Relaxed structures from a DFT study of a free-standing (010) film of 6 cation layers cut from antipolar orthorhombic (Pbca) HfO2; indexed on a 10.0 × 5.2 × 5.0 Å cell, at +3% biaxial strain, bare

They can include metastable forms, forms that only their symmetry keeps from distorting, and reference structures, such as a clean host or a free molecule. Many lattices were held, and may come from another functional. Learned potentials proposed many of the starting structures, and made any amorphous part.

A bulk crystal (HfO2), relaxed in r2SCAN+rVV10 with the lattice of the film's plane held:
{"group": "Pbca", "cell": {"a": 5.113, "b": 5.193, "c": 10.276}, "sites": [["Hf", "8c", 0.0341, 0.2475, 0.3837], ["O", "8c", 0.13, 0.6151, 0.7875], ["O", "8c", 0.2404, 0.0014, 0.0207]]}

A film (24 Hf and 48 O atoms), relaxed in r2SCAN+rVV10:
72
Lattice="5.1928 0 0 0 10.2757 0 0 0 29.4" pbc="T T F"
O 1.661 7.076 7.021
O 4.613 4.749 7.216
O 1.646 10.015 7.152
O 2.216 2.639 7.365
Hf 2.537 8.496 7.998
Hf 0.485 6.037 8.195
Hf 3.492 3.643 8.395
Hf 1.385 1.196 8.452
O 4.165 7.357 8.653
O 4.792 2.174 8.912
O 2.093 5.025 9.279
O 2.734 10.118 9.509
O 1.629 7.601 9.655
O 0.223 10.168 9.76
O 4.744 5.033 9.87
O 2.315 2.428 10.027
Hf 3.321 6.447 10.4
Hf 4.018 1.098 10.636
Hf 1.128 3.952 11.019
Hf 1.444 9.209 11.076
O 4.665 2.844 11.545
O 3.354 8.138 11.51
O 2.502 5.341 11.919
O 0.062 0.207 12.198
O 2.678 0.237 12.163
O 0.017 5.199 12.38
O 0.682 8.008 12.604
O 2.022 2.914 12.669
Hf 3.867 3.885 13.237
Hf 4.011 9.043 13.259
Hf 1.349 1.207 13.594
Hf 1.269 6.27 13.618
O 4.679 2.211 14.12
O 3.206 7.327 14.11
O 2.557 4.897 14.595
O 2.671 10.049 14.615
O 5.153 4.897 14.805
O 0.074 10.049 14.786
O 2.083 2.211 15.281
O 0.61 7.327 15.29
Hf 3.945 1.207 15.807
Hf 3.866 6.27 15.782
Hf 1.415 9.043 16.141
Hf 1.271 3.885 16.163
O 4.619 2.914 16.731
O 3.278 8.008 16.796
O 2.614 5.199 17.021
O 0.082 0.237 17.237
O 2.659 0.207 17.202
O 5.1 5.341 17.481
O 2.07 2.844 17.855
O 0.758 8.138 17.89
Hf 4.041 9.209 18.324
Hf 3.726 3.952 18.382
Hf 1.423 1.098 18.764
Hf 0.726 6.447 19
O 4.913 2.428 19.373
O 2.149 5.033 19.53
O 2.82 10.168 19.641
O 4.227 7.601 19.746
O 0.139 10.118 19.891
O 4.691 5.025 20.122
O 2.197 2.175 20.488
O 1.57 7.358 20.746
Hf 3.983 1.196 20.948
Hf 0.897 3.644 21.005
Hf 3.083 6.038 21.205
Hf 5.136 8.497 21.402
O 4.814 2.639 22.035
O 2.018 4.75 22.184
O 4.247 10.016 22.248
O 4.259 7.077 22.379

A film (24 Hf and 48 O atoms), relaxed in r2SCAN+rVV10:
72
Lattice="5.1928 0 0 0 10.2757 0 0 0 29.3" pbc="T T F"
O 0.933 1.934 6.984
O 0.924 4.877 7.117
O 3.178 9.882 7.17
O 0.387 7.78 7.34
Hf 0.055 3.347 7.968
Hf 2.109 0.89 8.155
Hf 1.211 6.329 8.418
Hf 4.294 8.786 8.361
O 3.624 2.203 8.623
O 2.995 7.32 8.896
O 0.506 10.159 9.253
O 5.062 4.984 9.483
O 0.968 2.452 9.616
O 2.388 5.015 9.693
O 3.058 10.142 9.81
O 0.292 7.559 10.007
Hf 4.458 1.3 10.374
Hf 3.771 6.229 10.597
Hf 1.162 4.075 11.027
Hf 1.485 9.081 10.98
O 4.438 3.011 11.441
O 3.144 7.987 11.534
O 0.106 0.193 11.902
O 2.537 5.363 12.121
O 5.118 5.366 12.158
O 2.616 0.104 12.276
O 1.935 2.865 12.53
O 0.606 8.079 12.668
Hf 3.787 3.899 13.208
Hf 3.937 9.047 13.191
Hf 1.35 1.135 13.545
Hf 1.263 6.344 13.573
O 4.616 2.172 13.998
O 3.138 7.364 14.123
O 2.519 4.896 14.627
O 5.128 4.917 14.638
O 2.676 10.034 14.673
O 0.067 10.054 14.662
O 2.058 2.227 15.177
O 0.58 7.31 15.302
Hf 3.932 1.207 15.727
Hf 3.845 6.273 15.755
Hf 1.258 3.909 16.109
Hf 1.407 9.037 16.092
O 4.588 2.941 16.632
O 3.26 8.003 16.77
O 2.58 5.241 17.023
O 0.077 0.228 17.143
O 2.657 0.225 17.179
O 5.089 5.331 17.399
O 2.05 2.849 17.766
O 0.756 8.15 17.86
Hf 3.709 3.944 18.32
Hf 4.033 9.214 18.273
Hf 1.424 1.092 18.704
Hf 0.735 6.438 18.926
O 4.903 2.421 19.293
O 2.136 5.006 19.489
O 2.807 10.154 19.609
O 4.226 7.59 19.684
O 0.132 10.122 19.818
O 4.687 5.022 20.047
O 2.2 2.184 20.403
O 1.569 7.343 20.677
Hf 3.984 1.193 20.882
Hf 0.9 3.649 20.938
Hf 3.085 6.03 21.144
Hf 5.139 8.487 21.333
O 4.807 2.644 21.96
O 2.016 4.746 22.129
O 4.272 10.016 22.184
O 4.26 7.074 22.316

A film (24 Hf and 48 O atoms), relaxed in r2SCAN+rVV10:
72
Lattice="5.1928 0 0 0 10.2757 0 0 0 29.1" pbc="T T F"
O 2.463 4.924 7
O 0.119 10.05 7.014
O 2.381 2.155 7.061
O 0.188 7.293 7.104
Hf 1.201 0.991 8.079
Hf 3.289 3.506 8.133
Hf 1.399 6.137 8.09
Hf 4.486 8.664 8.178
O 4.786 2.153 8.676
O 2.995 7.289 8.72
O 2.683 10.065 9.136
O 5.141 4.947 9.173
O 2.532 4.902 9.533
O 0.098 10.069 9.556
O 2.23 2.397 9.697
O 0.359 7.55 9.733
Hf 3.91 1.147 10.352
Hf 3.881 6.269 10.361
Hf 1.209 3.942 10.789
Hf 1.399 9.067 10.809
O 4.59 2.924 11.245
O 3.213 8.063 11.285
O 0.03 0.206 11.901
O 2.63 0.229 11.866
O 5.162 5.347 11.912
O 2.564 5.367 11.866
O 1.997 2.905 12.414
O 0.626 8.053 12.458
Hf 3.847 3.927 12.963
Hf 3.951 9.074 12.97
Hf 1.299 1.174 13.322
Hf 1.309 6.302 13.349
O 4.625 2.197 13.819
O 3.18 7.344 13.884
O 2.628 10.052 14.336
O 2.567 4.884 14.407
O 5.171 4.912 14.411
O 0.031 10.046 14.52
O 2.032 2.204 15.008
O 0.623 7.295 15.077
Hf 3.915 1.229 15.527
Hf 3.875 6.28 15.53
Hf 1.279 3.908 15.897
Hf 1.394 9.042 15.868
O 4.599 2.946 16.425
O 3.279 8.01 16.531
O 2.608 5.241 16.8
O 2.645 0.206 16.924
O 0.066 0.253 16.962
O 5.114 5.335 17.182
O 2.069 2.853 17.566
O 0.759 8.156 17.631
Hf 4.035 9.216 18.048
Hf 3.723 3.959 18.107
Hf 1.416 1.101 18.482
Hf 0.74 6.448 18.715
O 4.911 2.433 19.084
O 2.142 5.017 19.273
O 2.816 10.175 19.364
O 4.231 7.601 19.466
O 0.139 10.126 19.615
O 4.693 5.033 19.832
O 2.197 2.183 20.202
O 1.574 7.356 20.461
Hf 3.982 1.2 20.667
Hf 0.903 3.653 20.727
Hf 3.087 6.038 20.931
Hf 5.138 8.498 21.118
O 4.81 2.647 21.749
O 2.018 4.755 21.915
O 4.244 10.016 21.965
O 4.266 7.078 22.1

A film (24 Hf and 48 O atoms), relaxed in r2SCAN+rVV10:
72
Lattice="5.1928 0 0 0 10.2757 0 0 0 28.8" pbc="T T F"
O 2.467 4.933 6.98
O 0.12 10.071 6.98
O 2.395 2.171 7.053
O 0.194 7.309 7.053
Hf 1.198 1.01 8.052
Hf 3.295 3.532 8.128
Hf 1.39 6.148 8.053
Hf 4.485 8.671 8.129
O 4.788 2.164 8.668
O 2.993 7.302 8.669
O 5.112 4.946 9.113
O 2.67 10.084 9.113
O 2.505 4.934 9.519
O 0.084 10.072 9.52
O 2.234 2.415 9.685
O 0.354 7.553 9.685
Hf 3.901 1.147 10.325
Hf 3.881 6.284 10.325
Hf 1.202 3.944 10.771
Hf 1.387 9.082 10.77
O 4.584 2.933 11.234
O 3.198 8.07 11.235
O 2.612 0.235 11.84
O 5.171 5.373 11.84
O 0.012 0.209 11.869
O 2.577 5.347 11.869
O 1.973 2.919 12.411
O 0.616 8.056 12.41
Hf 3.855 3.934 12.935
Hf 3.927 9.072 12.935
Hf 1.269 1.185 13.3
Hf 1.32 6.323 13.3
O 4.58 2.184 13.799
O 3.202 7.322 13.799
O 0.004 4.906 14.306
O 2.585 10.043 14.306
O 2.6 4.905 14.494
O 5.182 10.043 14.494
O 1.984 2.184 15.001
O 0.605 7.322 15.001
Hf 3.866 1.185 15.5
Hf 3.917 6.323 15.5
Hf 1.259 3.934 15.865
Hf 1.331 9.072 15.865
O 4.569 2.919 16.389
O 3.212 8.056 16.389
O 2.609 0.209 16.931
O 5.174 5.347 16.931
O 0.016 0.235 16.96
O 2.574 5.373 16.96
O 1.988 2.933 17.566
O 0.601 8.07 17.566
Hf 3.799 3.944 18.029
Hf 3.984 9.082 18.03
Hf 1.305 1.147 18.475
Hf 1.285 6.284 18.475
O 4.831 2.415 19.115
O 2.951 7.553 19.115
O 5.102 4.934 19.28
O 2.681 10.072 19.28
O 2.516 4.946 19.687
O 0.073 10.084 19.687
O 2.192 2.164 20.132
O 0.398 7.302 20.132
Hf 3.795 1.009 20.747
Hf 0.699 3.532 20.672
Hf 3.987 6.147 20.747
Hf 1.89 8.67 20.671
O 4.992 2.171 21.747
O 2.791 7.309 21.747
O 5.064 4.932 21.82
O 2.717 10.07 21.82
